Relaxed point defects in AgYCa2Te4 (I4/mmm)

Each is one defect in a periodic cell, named by the atoms that it adds and removes. Nearby atoms may have rearranged, and its site needn't be the most stable one. Unless it was free, the lattice is the bulk crystal's, which may come from another functional.

One Te vacancy (Ag8Ca16Te31Y8), relaxed in r2SCAN+rVV10:
63
Lattice="-12.4201 0 0 0 -12.4201 0 18.6302 18.6302 12.6185" pbc="T T T"
Te -9.549 -12.355 0
Ag -6.21 -12.416 0
Te -2.871 -12.355 0
Ag 0 -10.687 0
Y -9.288 -9.315 0
Te -6.21 -9.315 0
Y -3.132 -9.315 0
Ag 0 -7.943 0
Te -9.549 -6.276 0
Te -2.871 -6.276 0
Ag -6.21 -6.214 0
Y -9.416 -3.105 0
Te -6.21 -3.105 0
Y -3.004 -3.105 0
Te 0 -3.105 0
Ca -3.095 -6.216 3.146
Ca 3.095 -6.216 3.146
Ca -6.21 -3.105 3.138
Te -3.108 -3.105 3.062
Ca 0 -3.105 3.116
Te 3.108 -3.105 3.062
Ca -3.095 0.006 3.146
Ca 3.095 0.006 3.146
Te -3.091 3.105 3.056
Te 3.091 3.105 3.056
Te -6.21 -6.212 3.206
Te -6.21 0.002 3.206
Ca -6.21 3.105 3.17
Ca 0 3.105 3.186
Te 0 -6.232 3.254
Te 0 0.022 3.254
Ag -3.105 -3.105 6.178
Ag 3.105 -3.105 6.178
Te 0 -3.105 6.298
Te 6.21 -3.105 6.291
Y 0 0.003 6.311
Te 3.105 0 6.309
Y 6.21 -0.003 6.307
Te 9.315 0 6.309
Te 0 3.105 6.327
Te 6.21 3.105 6.32
Y 0 6.207 6.311
Te 3.105 6.21 6.309
Y 6.21 6.213 6.307
Te 9.315 6.21 6.309
Ag 3.105 3.105 6.441
Ag 9.315 3.105 6.441
Te 6.21 6.232 9.365
Te 12.42 6.212 9.413
Ca 6.21 9.315 9.433
Ca 12.42 9.315 9.448
Te 6.21 12.398 9.365
Te 12.42 12.418 9.413
Ca 6.21 3.105 9.502
Ca 12.42 3.105 9.481
Ca 3.115 6.216 9.473
Ca 9.305 6.216 9.473
Ca 3.115 12.414 9.473
Ca 9.305 12.414 9.473
Te 3.102 3.105 9.557
Te 9.318 3.105 9.557
Te 3.119 9.315 9.563
Te 9.301 9.315 9.563
